Relaxed structures: Ti2CdP2

In Ti2CdP2 at 10 GPa, every Ti atom was replaced by Zr, Sn or Hf. Each began in the structure of Ti2CdP2, and the atoms and the lattice relaxed at 10 GPa within its symmetry.

Zr2CdP2 (P4mm), at 10 GPa, relaxed in PBEsol (VASP):
{"group": "P4mm", "cell": {"a": 4.285, "c": 5.816}, "sites": [["Cd", "1b", 0.5, 0.5, 0.2355], ["P", "1a", 0, 0, 0.1269], ["P", "1b", 0.5, 0.5, 0.6427], ["Zr", "2c", 0, 0.5, 0.8784]]}

Sn2CdP2 (P4mm), at 10 GPa, relaxed in PBEsol (VASP):
{"group": "P4mm", "cell": {"a": 4.742, "c": 5.171}, "sites": [["Cd", "1b", 0.5, 0.5, 0.2179], ["P", "1a", 0, 0, 0.1215], ["P", "1b", 0.5, 0.5, 0.6736], ["Sn", "2c", 0, 0.5, 0.8745]]}

Hf2CdP2 (P4mm), at 10 GPa, relaxed in PBEsol (VASP):
{"group": "P4mm", "cell": {"a": 4.219, "c": 5.846}, "sites": [["Cd", "1b", 0.5, 0.5, 0.2358], ["Hf", "2c", 0, 0.5, 0.8787], ["P", "1a", 0, 0, 0.1273], ["P", "1b", 0.5, 0.5, 0.6413]]}
